Relaxed structures from a DFT study of interstitial H in amorphous InGaZnO4 of low density (4.75 g/cm³)

They can include metastable forms and reference structures, such as a clean host or a free molecule. Learned potentials proposed many of the starting structures, and made any amorphous part.

A periodic cell (Ga24HIn24O96Zn24, charge -1), relaxed in r2SCAN:
169
Lattice="13.8357 0 0 0 13.8357 0 0 0 13.8357" pbc="T T T"
O 8.555 8.574 0.146
O 5.27 11.485 0.147
O 7.045 5.285 0.318
O 13.275 10.229 0.25
In 2.846 7.315 0.409
O 2.987 9.496 0.53
Zn 1.368 10.602 0.513
O 11.754 7.894 0.591
O 10.17 11.244 0.588
O 0.827 7.468 0.77
Zn 8.742 4.602 0.972
Ga 8.622 10.272 0.977
O 9.784 6.149 1.309
In 11.493 9.826 1.291
O 8.867 2.812 1.594
Zn 8.076 13.38 1.641
Zn 5.811 5.606 1.663
O 13.257 5.374 1.81
O 4.18 6.741 1.841
O 7.562 11.414 1.916
Ga 5.752 11.828 1.886
Zn 11.588 6.302 1.998
Zn 8.555 7.568 1.968
O 6.105 13.619 2.111
O 9.577 9.288 2.461
O 1.258 10.869 2.498
Zn 0.634 6.672 2.59
O 7.046 6.757 2.715
O 4.769 4.387 2.998
O 8.808 0.398 3.235
Ga 8.496 2.257 3.246
O 12.081 10.461 3.183
O 4.594 11.282 3.161
O 6.686 2.307 3.546
Ga 3.856 5.924 3.47
Ga 13.806 9.992 3.479
Ga 2.81 11.013 3.474
Ga 5.98 0.612 3.712
O 0.156 8.168 3.736
O 11.217 6.827 3.842
O 2.121 6.238 4.022
O 4.419 1.347 4.303
Ga 5.107 3.163 4.347
O 3.126 9.389 4.299
In 10.348 10.082 4.306
Ga 6.6 7.036 4.445
O 6.477 8.832 4.702
O 9.228 3.109 4.762
Zn 4.895 9.912 4.794
O 2.382 12.318 4.764
Ga 8.63 13.313 4.815
O 4.918 6.435 4.928
Zn 9.681 6.945 4.85
O 8.884 11.505 4.912
Zn 12.665 7.174 4.95
O 8.06 6.08 5.236
O 6.826 13.607 5.195
Zn 3.313 0.113 5.282
In 1.734 8.246 5.309
O 0.369 10.211 5.305
O 1.778 1.319 5.645
O 3.645 3.766 5.579
O 9.305 8.759 5.562
O 13.39 13.176 5.587
O 12.546 2.268 5.675
O 6.323 3.843 5.732
Ga 8.094 4.28 5.664
O 10.022 0.224 5.783
Zn 10.539 2.126 5.835
Zn 1.896 5.354 5.754
Ga 0.952 11.906 5.811
In 7.615 10.074 5.861
Ga 0.036 1.07 6.063
O 0.359 6.703 6.121
O 11.345 10.746 6.117
O 5.799 11.036 6.17
In 11.452 12.728 6.326
O 11.771 8.077 6.534
Ga 2.55 2.679 6.589
Zn 13.08 3.89 6.573
In 5.018 5.162 6.715
Ga 5.924 12.794 6.668
Zn 12.876 9.779 6.793
O 1.139 3.921 6.927
O 11.72 5.135 6.948
O 4.318 13.59 6.934
O 2.54 8.813 7.122
O 3.081 5.789 7.333
O 8.708 4.263 7.434
In 10.055 8.757 7.623
O 0.885 11.601 7.589
O 5.679 6.997 7.653
O 10.635 2.49 7.809
In 12.873 6.842 7.844
O 8.016 9.654 7.918
O 0.023 1.128 7.97
O 7.199 12.858 8.037
Ga 10.507 4.316 8.083
O 3.151 2.075 8.208
In 3.747 7.627 8.245
Zn 12.015 1.416 8.254
O 8.999 7.11 8.347
O 11.746 13.307 8.316
O 13.598 8.985 8.412
O 5.41 4.005 8.525
Zn 1.592 9.883 8.5
In 1.746 5.104 8.844
In 7.403 3.649 8.891
In 7.087 7.884 8.865
In 0.26 13.093 8.876
In 3.763 0.096 8.972
O 10.936 10.097 9.027
Zn 7.848 11.183 9.026
O 13.607 5.361 9.149
O 3.301 10.771 9.139
Ga 4.088 3.111 9.431
O 2.291 6.986 9.635
O 11.682 7.442 9.557
Ga 7.721 13.749 9.56
O 7.484 1.736 9.705
H 4.943 12.874 9.704
O 10.719 4.785 9.821
In 11.085 12.025 9.834
O 5.011 8.364 9.908
Ga 12.386 9.175 9.856
Ga 4.76 10.247 10.014
O 9.032 12.5 10.006
O 2.01 13.322 9.955
O 13.21 11.741 10.148
O 2.858 4.145 10.295
In 9.389 6.417 10.282
O 6.48 10.752 10.306
O 4.62 1.7 10.445
O 7.771 4.987 10.378
O 1.31 9.607 10.63
In 12.432 5.89 10.822
O 7.829 7.836 10.829
In 2.227 11.485 10.972
Ga 1.656 7.892 11.085
Ga 6.243 1.54 11.221
O 6.811 13.623 11.253
Ga 4.96 7.493 11.609
O 12.317 9.451 11.644
O 4.182 10.919 11.721
O 5.145 5.688 11.761
Zn 3.287 5.071 11.926
O 0.174 7.038 11.888
O 11.313 12.493 11.876
O 10.534 6.373 12.013
In 6.227 11.865 12.117
O 3.176 7.689 12.173
In 13.08 11.329 12.237
In 7.005 4.628 12.257
Zn 7.599 9.007 12.305
O 12.641 4.577 12.474
O 6.682 2.567 12.604
Zn 10.774 4.413 12.605
O 5.66 8.742 12.786
O 7.984 10.957 12.811
O 1.229 11.778 12.766
In 9.522 12.417 12.791
O 9.107 3.77 12.907
Zn 13.204 8.386 13.163
Ga 4.376 9.974 13.355
O 2.277 5.286 13.477
Zn 10.086 7.367 13.546
Zn 8.398 2.064 13.63
In 0.227 5.529 13.695
O 8.628 0.151 13.754

A periodic cell (Ga24HIn24O96Zn24, charge -1), relaxed in HSE06:
169
Lattice="13.8357 0 0 0 13.8357 0 0 0 13.8357" pbc="T T T"
O 8.56 8.58 0.149
O 5.28 11.487 0.127
O 13.266 10.247 0.23
O 7.037 5.257 0.322
In 2.844 7.315 0.402
O 2.979 9.498 0.499
Zn 1.362 10.623 0.508
O 11.756 7.911 0.595
O 10.171 11.232 0.617
O 0.841 7.448 0.778
Zn 8.75 4.592 0.959
Ga 8.632 10.255 1.008
O 9.788 6.145 1.303
In 11.507 9.83 1.292
O 8.879 2.808 1.607
Zn 5.803 5.601 1.666
Zn 8.072 13.375 1.653
O 13.261 5.372 1.801
O 4.158 6.727 1.838
Zn 8.544 7.551 1.95
O 7.55 11.406 1.898
Ga 5.744 11.828 1.869
Zn 11.583 6.283 2.02
O 6.1 13.612 2.119
O 9.576 9.284 2.476
O 1.253 10.861 2.5
Zn 0.645 6.665 2.595
O 7.033 6.762 2.716
O 4.754 4.383 3.003
O 4.581 11.256 3.125
O 8.799 0.399 3.245
O 12.081 10.43 3.184
Ga 8.496 2.259 3.253
O 6.687 2.312 3.547
Ga 3.855 5.921 3.476
Ga 13.808 9.986 3.487
Ga 2.801 11.018 3.477
Ga 5.983 0.622 3.709
O 0.164 8.167 3.75
O 11.224 6.771 3.871
O 2.129 6.242 4.041
O 4.421 1.351 4.293
Ga 5.102 3.164 4.35
O 3.114 9.409 4.324
In 10.337 10.102 4.303
Ga 6.604 7.022 4.449
O 6.482 8.813 4.725
O 2.364 12.333 4.744
O 9.219 3.108 4.77
Zn 4.909 9.912 4.765
Ga 8.625 13.314 4.822
O 4.927 6.417 4.931
Zn 9.697 6.954 4.888
O 8.868 11.503 4.907
Zn 12.668 7.185 4.961
O 8.069 6.071 5.229
O 6.824 13.618 5.192
Zn 3.298 0.13 5.273
In 1.735 8.256 5.321
O 0.368 10.219 5.307
O 12.555 2.278 5.648
O 3.647 3.762 5.593
O 9.32 8.776 5.573
O 13.384 13.187 5.584
O 1.768 1.333 5.658
O 6.321 3.851 5.731
Ga 8.091 4.277 5.677
O 10.027 0.217 5.775
Zn 10.551 2.123 5.822
Zn 1.898 5.362 5.776
Ga 0.944 11.918 5.8
In 7.615 10.068 5.859
Ga 0.027 1.078 6.063
O 0.368 6.723 6.138
O 11.355 10.772 6.082
O 5.815 11.046 6.139
In 11.457 12.738 6.322
Ga 2.542 2.689 6.6
Zn 13.072 3.889 6.564
O 11.762 8.079 6.552
In 5.017 5.152 6.722
Ga 5.914 12.797 6.653
Zn 12.859 9.784 6.788
O 1.134 3.927 6.942
O 4.304 13.579 6.922
O 11.729 5.146 6.972
O 2.551 8.788 7.134
O 3.089 5.771 7.357
O 8.703 4.255 7.45
In 10.047 8.75 7.636
O 0.898 11.628 7.577
O 5.676 6.976 7.684
O 10.667 2.512 7.793
In 12.881 6.853 7.848
O 8.003 9.643 7.91
O 13.83 1.111 7.967
O 7.173 12.867 8.028
Ga 10.509 4.324 8.09
O 3.16 2.068 8.204
Zn 11.982 1.383 8.296
In 3.748 7.606 8.256
O 11.714 13.293 8.309
O 8.999 7.118 8.373
O 13.599 9.006 8.405
O 5.419 3.989 8.525
Zn 1.609 9.899 8.487
In 7.401 3.644 8.904
In 1.746 5.108 8.861
In 7.086 7.885 8.867
In 0.274 13.097 8.874
In 3.759 0.091 8.956
O 10.937 10.101 9.009
Zn 7.825 11.189 9.004
O 3.312 10.795 9.143
O 13.621 5.393 9.16
Ga 4.091 3.1 9.428
Ga 7.715 13.749 9.546
O 2.302 6.98 9.649
O 11.704 7.448 9.554
O 7.48 1.733 9.703
H 4.964 12.912 9.687
O 10.716 4.795 9.827
Ga 12.386 9.181 9.838
In 11.071 12.022 9.831
O 5 8.364 9.912
O 9.031 12.505 9.945
O 2.019 13.319 9.945
Ga 4.754 10.242 10.019
O 13.191 11.79 10.145
O 2.862 4.137 10.285
In 9.363 6.398 10.296
O 6.469 10.756 10.297
O 7.771 4.955 10.405
O 4.621 1.706 10.455
O 1.341 9.617 10.623
In 12.438 5.91 10.82
O 7.817 7.828 10.823
In 2.24 11.495 10.973
Ga 1.661 7.901 11.084
Ga 6.241 1.525 11.221
O 6.812 13.614 11.243
Ga 4.952 7.488 11.61
O 12.333 9.479 11.618
O 4.185 10.928 11.719
O 5.146 5.686 11.775
Zn 3.294 5.042 11.932
O 0.176 7.06 11.89
O 11.291 12.471 11.874
O 10.531 6.378 12.002
In 6.245 11.858 12.105
O 3.174 7.682 12.178
In 13.082 11.346 12.22
In 6.99 4.603 12.271
Zn 7.598 9.005 12.309
O 12.656 4.597 12.457
O 6.691 2.55 12.598
Zn 10.783 4.406 12.563
O 1.22 11.792 12.746
O 5.654 8.745 12.775
O 8.001 10.965 12.788
In 9.538 12.405 12.836
O 9.124 3.758 12.91
Zn 13.191 8.401 13.149
Ga 4.377 9.981 13.345
O 2.268 5.281 13.47
Zn 8.419 2.056 13.637
Zn 10.101 7.36 13.553
In 0.232 5.527 13.698
O 8.652 0.141 13.769

A periodic cell (Ga24HIn24O96Zn24, charge -1), relaxed in r2SCAN:
169
Lattice="13.8357 0 0 0 13.8357 0 0 0 13.8357" pbc="T T T"
O 8.584 8.534 0.148
O 5.197 11.411 0.095
O 13.297 10.232 0.249
O 7.141 5.153 0.389
In 2.819 7.222 0.393
O 2.956 9.396 0.501
Zn 1.394 10.567 0.537
O 11.777 7.896 0.608
O 10.146 11.217 0.566
O 0.802 7.408 0.773
Zn 8.856 4.526 1.003
Ga 8.595 10.246 0.952
O 9.815 6.125 1.308
In 11.492 9.834 1.282
O 8.924 2.731 1.613
Zn 5.835 5.574 1.63
Zn 8.051 13.347 1.637
O 4.201 6.713 1.801
Ga 5.714 11.825 1.803
O 13.251 5.345 1.886
Zn 8.548 7.536 1.936
O 7.519 11.389 1.887
Zn 11.592 6.303 2.016
O 6.064 13.607 2.127
O 9.574 9.281 2.45
O 1.261 10.872 2.539
Zn 0.61 6.69 2.609
O 7.056 6.721 2.697
O 4.756 4.373 3.001
O 4.556 11.252 3.09
O 8.757 0.36 3.249
O 12.05 10.494 3.186
Ga 8.49 2.23 3.268
Ga 3.88 5.933 3.442
Ga 13.768 10.053 3.52
Ga 2.791 11.065 3.531
O 6.681 2.313 3.575
Ga 5.957 0.622 3.725
O 0.133 8.218 3.734
O 11.239 6.794 3.865
O 2.141 6.309 4.01
In 10.281 10.099 4.285
O 4.418 1.386 4.366
Ga 5.113 3.205 4.389
Ga 6.629 7.042 4.423
O 3.132 9.486 4.453
O 6.573 8.863 4.56
Zn 5.009 9.921 4.583
O 9.21 3.091 4.79
Zn 9.687 6.939 4.843
O 2.386 12.361 4.824
Ga 8.586 13.293 4.839
O 4.927 6.492 4.874
Zn 12.674 7.17 4.965
O 8.826 11.488 4.955
O 8.072 6.068 5.225
In 1.72 8.23 5.244
O 6.786 13.611 5.223
Zn 3.313 0.168 5.356
O 0.35 10.248 5.363
O 3.628 3.875 5.605
O 9.305 8.742 5.557
O 1.765 1.368 5.676
O 12.545 2.264 5.729
Ga 8.084 4.279 5.694
O 13.404 13.158 5.699
O 9.996 0.217 5.786
O 6.296 3.91 5.759
Zn 2.009 5.413 5.764
Zn 10.522 2.122 5.87
In 7.579 10.021 5.92
Ga 0.976 11.918 5.9
Ga 0.036 1.071 6.123
O 0.401 6.793 6.145
O 11.32 10.753 6.085
O 5.747 11.012 6.124
In 11.419 12.726 6.344
Ga 2.532 2.763 6.581
Zn 13.125 3.88 6.615
O 11.748 8.03 6.55
In 5.064 5.329 6.744
Ga 5.902 12.752 6.68
Zn 12.787 9.723 6.751
H 3.042 9.789 6.751
O 1.175 4.038 6.937
O 11.748 5.106 6.997
O 4.324 13.602 7.009
O 2.504 9.072 7.123
O 3.157 6.069 7.309
O 8.704 4.231 7.464
O 5.802 7.195 7.461
In 10.005 8.686 7.626
O 1.181 11.714 7.696
O 10.613 2.47 7.84
In 12.862 6.815 7.861
O 8.046 9.604 7.928
O 0.014 1.136 8.021
Ga 10.505 4.298 8.119
O 7.154 12.765 8.065
O 3.127 2.136 8.184
Zn 12.005 1.418 8.287
O 9.034 6.992 8.333
O 11.73 13.299 8.335
In 4.004 7.933 8.423
O 13.508 9.018 8.419
O 5.428 4.059 8.545
Zn 1.374 9.937 8.623
In 1.875 5.338 8.828
In 3.593 0.138 8.958
In 7.411 3.66 8.958
In 7.151 7.802 8.969
O 10.86 10.075 9.028
In 0.232 13.106 8.951
Zn 7.865 11.091 9.096
O 13.713 5.427 9.171
Ga 4.096 3.133 9.404
O 2.244 7.291 9.472
Ga 7.686 13.699 9.547
O 11.666 7.404 9.578
O 7.466 1.695 9.711
Ga 4.726 10.309 9.657
O 4.077 12.081 9.656
In 11.056 12.005 9.838
O 10.796 4.737 9.861
Ga 12.275 9.158 9.864
O 5.363 7.593 10.07
O 13.174 11.663 10.1
O 9.005 12.48 10.063
O 1.876 13.524 10.116
O 4.602 1.608 10.323
O 2.92 4.246 10.261
In 9.505 6.403 10.306
O 6.492 10.511 10.276
O 7.805 4.996 10.453
O 1.666 9.814 10.53
O 8.203 7.974 10.813
In 12.55 5.914 10.857
Ga 1.757 8.027 11.061
In 2.471 11.725 11.124
O 6.615 13.494 11.123
Ga 6.203 1.449 11.199
O 12.411 9.434 11.637
O 4.217 10.591 11.673
O 0.274 7.144 11.84
Ga 5.027 7.232 11.788
O 11.316 12.44 11.88
Zn 3.255 4.916 12.033
In 6.141 11.683 12.001
O 5.119 5.43 12.145
O 10.656 6.323 12.053
O 3.19 7.527 12.16
In 13.133 11.326 12.216
In 7.052 4.5 12.327
Zn 7.586 8.931 12.304
Zn 10.82 4.361 12.526
O 12.718 4.54 12.457
O 6.701 2.436 12.587
In 9.484 12.35 12.747
O 7.934 10.911 12.812
O 1.27 11.786 12.806
O 9.177 3.673 12.912
O 5.712 8.523 12.949
Zn 13.25 8.36 13.197
Ga 4.404 9.797 13.352
Zn 10.117 7.345 13.541
Zn 8.455 1.988 13.636
O 2.229 5.168 13.566
O 8.611 0.083 13.736
In 0.205 5.452 13.772

A periodic cell (Ga24HIn24O96Zn24, charge -1), relaxed in HSE06:
169
Lattice="13.8357 0 0 0 13.8357 0 0 0 13.8357" pbc="T T T"
O 5.213 11.405 0.084
O 8.597 8.541 0.155
O 13.294 10.244 0.237
O 7.138 5.133 0.389
In 2.813 7.22 0.375
O 2.945 9.399 0.463
Zn 1.394 10.595 0.532
O 11.786 7.907 0.621
O 10.151 11.205 0.601
O 0.809 7.367 0.772
Zn 8.866 4.515 0.982
Ga 8.61 10.229 0.993
O 9.821 6.119 1.307
In 11.507 9.833 1.287
O 8.932 2.729 1.625
Zn 5.827 5.561 1.633
Zn 8.045 13.344 1.651
O 4.17 6.692 1.79
Ga 5.708 11.82 1.796
O 13.255 5.329 1.896
Zn 8.534 7.511 1.914
O 7.511 11.382 1.875
Zn 11.587 6.28 2.047
O 6.058 13.596 2.134
O 9.575 9.276 2.47
O 1.259 10.869 2.542
Zn 0.622 6.68 2.615
O 7.032 6.734 2.693
O 4.741 4.368 3.005
O 4.545 11.235 3.069
O 12.05 10.47 3.186
O 8.749 0.366 3.259
Ga 8.486 2.235 3.274
Ga 3.876 5.931 3.442
Ga 13.771 10.051 3.524
Ga 2.786 11.068 3.537
O 6.679 2.317 3.576
Ga 5.958 0.632 3.72
O 0.136 8.217 3.739
O 11.244 6.736 3.901
O 2.146 6.315 4.027
In 10.275 10.117 4.286
O 4.418 1.387 4.356
Ga 5.104 3.208 4.393
Ga 6.627 7.032 4.424
O 3.123 9.496 4.465
O 6.566 8.848 4.591
Zn 5.011 9.925 4.578
O 9.196 3.092 4.797
O 2.37 12.369 4.815
Ga 8.583 13.295 4.843
O 4.93 6.475 4.872
Zn 9.697 6.949 4.881
O 8.815 11.488 4.949
Zn 12.674 7.184 4.978
O 8.075 6.06 5.212
In 1.717 8.234 5.244
O 6.785 13.619 5.217
Zn 3.298 0.182 5.348
O 0.343 10.256 5.36
O 3.625 3.869 5.614
O 9.319 8.76 5.566
O 1.751 1.377 5.684
O 12.548 2.273 5.697
Ga 8.078 4.279 5.707
O 13.393 13.168 5.689
O 10.002 0.209 5.778
O 6.29 3.92 5.759
Zn 2.015 5.418 5.786
Zn 10.53 2.121 5.855
In 7.58 10.021 5.916
Ga 0.962 11.927 5.89
Ga 0.022 1.077 6.116
O 11.327 10.774 6.061
O 5.764 11.025 6.107
O 0.405 6.813 6.157
In 11.423 12.733 6.342
Ga 2.517 2.77 6.587
Zn 13.116 3.881 6.597
O 11.741 8.034 6.572
H 3.047 9.766 6.747
Ga 5.895 12.762 6.668
In 5.061 5.326 6.751
Zn 12.775 9.731 6.754
O 1.166 4.041 6.941
O 11.758 5.114 7.03
O 4.315 13.601 7
O 2.505 9.057 7.118
O 3.164 6.05 7.331
O 8.701 4.23 7.481
O 5.799 7.177 7.481
In 9.997 8.691 7.637
O 1.147 11.723 7.684
O 10.636 2.487 7.823
In 12.867 6.822 7.868
O 8.04 9.602 7.918
O 13.814 1.121 8.012
Ga 10.508 4.301 8.133
O 7.129 12.786 8.059
O 3.129 2.126 8.175
Zn 11.966 1.381 8.323
O 11.697 13.282 8.33
O 9.037 7.006 8.352
In 4.027 7.941 8.448
O 13.505 9.03 8.424
O 5.439 4.04 8.545
Zn 1.38 9.938 8.606
In 1.888 5.349 8.849
In 3.597 0.133 8.948
In 7.412 3.663 8.972
In 7.154 7.802 8.973
O 10.868 10.078 9.02
In 0.246 13.119 8.951
Zn 7.845 11.105 9.071
O 13.736 5.468 9.187
Ga 4.099 3.119 9.389
O 2.278 7.289 9.487
Ga 7.689 13.706 9.535
O 11.681 7.401 9.583
O 4.025 12.06 9.607
O 7.468 1.697 9.71
Ga 4.716 10.316 9.656
In 11.048 12.002 9.843
O 10.792 4.737 9.877
Ga 12.271 9.154 9.861
O 9.01 12.489 10
O 5.388 7.55 10.075
O 13.162 11.727 10.116
O 1.885 13.537 10.107
O 4.608 1.596 10.307
O 2.927 4.229 10.252
In 9.5 6.4 10.315
O 6.479 10.535 10.264
O 7.818 4.97 10.478
O 1.683 9.829 10.515
O 8.206 7.968 10.812
In 12.576 5.944 10.867
Ga 1.772 8.045 11.056
In 2.465 11.737 11.113
O 6.615 13.488 11.112
Ga 6.203 1.438 11.191
O 12.413 9.463 11.622
O 4.221 10.636 11.669
O 0.28 7.19 11.827
Ga 5.027 7.224 11.788
O 11.294 12.425 11.885
Zn 3.271 4.871 12.039
O 10.664 6.328 12.044
In 6.164 11.681 12
O 5.121 5.425 12.159
O 3.198 7.541 12.163
In 13.129 11.341 12.21
In 7.043 4.481 12.336
Zn 7.6 8.932 12.31
Zn 10.824 4.349 12.446
O 12.738 4.56 12.445
O 6.701 2.425 12.575
O 7.954 10.923 12.795
O 1.26 11.804 12.786
In 9.502 12.34 12.801
O 9.195 3.659 12.911
O 5.708 8.536 12.927
Zn 13.25 8.368 13.194
Ga 4.4 9.806 13.33
O 2.22 5.157 13.549
Zn 8.475 1.982 13.641
Zn 10.141 7.335 13.553
O 8.632 0.076 13.754
In 0.21 5.411 13.8

A periodic cell (Ga24HIn24O96Zn24, charge -1), relaxed in r2SCAN:
169
Lattice="13.8357 0 0 0 13.8357 0 0 0 13.8357" pbc="T T T"
O 8.54 8.61 0.123
O 13.283 10.293 0.244
O 5.331 11.6 0.185
O 7.002 5.346 0.291
In 2.913 7.424 0.436
O 11.761 7.952 0.562
Zn 1.387 10.579 0.557
O 10.204 11.303 0.636
O 3.09 9.623 0.676
O 0.886 7.569 0.791
Zn 8.707 4.631 0.915
Ga 8.632 10.319 0.955
O 9.791 6.163 1.27
In 11.518 9.87 1.313
O 8.791 2.838 1.571
Zn 5.826 5.601 1.714
Zn 8.099 13.409 1.711
O 13.302 5.465 1.783
O 4.2 6.774 1.89
Zn 8.542 7.58 1.944
Ga 5.79 11.845 1.949
Zn 11.598 6.325 1.959
O 7.6 11.425 1.979
O 6.143 13.624 2.231
O 9.588 9.299 2.439
Zn 0.674 6.744 2.603
O 1.253 10.88 2.553
O 7.157 6.649 2.818
O 4.757 4.417 3.024
Ga 8.474 2.316 3.247
O 12.086 10.489 3.224
O 4.615 11.233 3.179
O 8.857 0.453 3.295
Ga 3.861 5.956 3.529
Ga 13.808 10.018 3.548
Ga 2.827 10.999 3.5
O 6.681 2.335 3.587
Ga 6.011 0.639 3.817
O 11.22 6.836 3.813
O 0.153 8.201 3.778
O 2.121 6.279 4.068
In 10.312 10.114 4.275
O 4.445 1.366 4.382
Ga 5.088 3.197 4.383
O 3.121 9.38 4.358
Ga 6.642 6.984 4.53
O 6.504 8.796 4.718
O 9.226 3.145 4.77
Zn 9.681 6.913 4.806
Zn 4.92 9.866 4.769
O 2.425 12.292 4.811
Zn 12.67 7.136 4.936
Ga 8.677 13.39 4.892
O 4.939 6.436 4.993
O 8.912 11.566 4.959
Zn 3.314 0.124 5.309
O 12.665 2.304 5.26
O 6.881 13.652 5.302
O 8.111 6.085 5.442
In 1.746 8.261 5.394
O 0.374 10.218 5.394
O 1.761 1.317 5.479
Zn 10.765 2.216 5.538
O 9.276 8.769 5.514
O 13.37 13.095 5.469
O 3.587 3.801 5.589
O 6.302 3.9 5.726
Ga 8.088 4.224 5.795
Zn 1.787 5.343 5.773
O 10.063 0.299 5.911
Ga 13.826 1.041 5.878
In 7.61 10.1 5.851
Ga 0.977 11.931 5.854
O 5.801 11.031 6.142
O 0.351 6.787 6.152
O 11.28 10.702 6.168
In 11.5 12.702 6.32
Ga 2.435 2.667 6.512
O 11.711 8.031 6.528
Zn 12.833 9.693 6.745
Ga 5.975 12.757 6.728
In 4.96 5.134 6.794
Zn 12.954 3.483 6.863
O 1.068 3.922 6.97
O 11.768 5.108 6.991
O 4.372 13.569 6.955
O 3.002 5.867 7.338
O 2.513 8.909 7.253
O 11.119 2.616 7.517
In 10.049 8.883 7.527
O 8.678 4.213 7.586
H 8.73 6.379 7.551
O 13.792 1.191 7.709
O 0.959 11.789 7.658
In 12.806 6.768 7.829
O 5.612 7.005 7.759
O 8.008 9.629 7.931
O 3.065 1.998 8.084
Ga 10.526 4.261 8.089
Zn 10.354 1.033 8.189
O 8.922 7.073 8.21
O 7.135 12.714 8.179
In 3.679 7.638 8.343
O 11.519 13.321 8.311
O 13.497 8.986 8.438
Zn 1.403 10.016 8.424
O 5.395 3.924 8.499
In 1.76 5.022 8.85
In 6.971 7.955 8.932
In 0.135 13.378 8.852
In 3.594 13.816 8.858
O 8.713 1.401 9.025
O 10.839 10.092 9.064
In 7.412 3.36 9.156
O 13.677 5.505 9.243
Zn 7.906 11.086 9.169
O 3.762 11.653 9.239
Ga 4.078 2.937 9.307
O 11.537 7.412 9.54
Ga 7.902 13.713 9.556
O 10.705 4.775 9.828
Ga 12.248 9.118 9.842
O 2.504 6.797 9.909
O 4.942 8.614 9.903
In 11.116 12.016 9.886
O 1.886 13.518 10.004
Ga 4.836 10.498 10.11
O 13.245 11.908 10.128
O 4.577 1.394 10.217
O 2.876 3.978 10.241
O 9.063 12.362 10.174
In 9.365 6.378 10.3
O 1.778 9.694 10.316
O 7.697 5.105 10.362
O 6.58 10.803 10.529
O 8.019 8.035 10.702
In 12.418 5.934 10.85
In 2.257 11.684 10.945
Ga 6.235 1.744 11.03
Ga 1.708 8.003 11.059
O 6.825 13.791 11.107
Ga 4.865 7.683 11.626
O 12.416 9.549 11.58
Zn 3.253 5.184 11.69
O 5.09 5.888 11.71
O 0.183 7.218 11.835
O 4.178 11.096 11.788
O 11.365 12.571 11.924
O 10.529 6.402 12.02
In 6.89 4.667 12.225
Zn 7.598 9.13 12.247
In 13.112 11.435 12.239
In 6.348 12.094 12.232
O 3.154 8.077 12.256
O 12.639 4.683 12.524
O 6.519 2.6 12.622
Zn 10.753 4.444 12.636
O 5.687 8.868 12.78
O 1.27 11.718 12.752
In 9.576 12.486 12.834
O 9.07 3.773 12.873
O 8.033 11.032 12.903
Zn 13.216 8.468 13.163
O 2.316 5.487 13.302
Ga 4.39 10.107 13.369
Zn 10.075 7.42 13.538
Zn 8.248 2.093 13.613
In 0.284 5.643 13.68
O 8.504 0.149 13.755
